Relaxed crystal structures

CaVO3 (C2/c), relaxed in r2SCAN:
{"group": "C2/c", "cell": {"a": 8.917, "b": 6.807, "c": 9.598, "beta": 116.74}, "sites": [["Ca", "8f", 0.2312, 0.1146, 0.2061], ["V", "8f", 0.0743, 0.3609, 0.4272], ["O", "4e", 0, 0.1809, 0.25], ["O", "4e", 0, 0.5403, 0.25], ["O", "8f", 0.1338, 0.4053, 0.0698], ["O", "8f", 0.1767, 0.1781, 0.5735]]}

V2O5 (I41), relaxed in r2SCAN:
{"group": "I4_1", "cell": {"a": 7.744, "c": 11.209}, "sites": [["V", "8b", 0.209, 0.0755, 0], ["O", "4a", 0, 0, 0.9645], ["O", "8b", 0.2931, 0.1939, 0.8791], ["O", "8b", 0.3282, 0.9152, 0.0257]]}

V2O5 (Fdd2), relaxed in r2SCAN:
{"group": "Fdd2", "cell": {"a": 19.958, "b": 5.324, "c": 10.248}, "sites": [["V", "16b", 0.0808, 0.8698, 0.0652], ["O", "8a", 0, 0, 0.0459], ["O", "16b", 0.1317, 0.0686, 0.1614], ["O", "16b", 0.0743, 0.611, 0.1383]]}
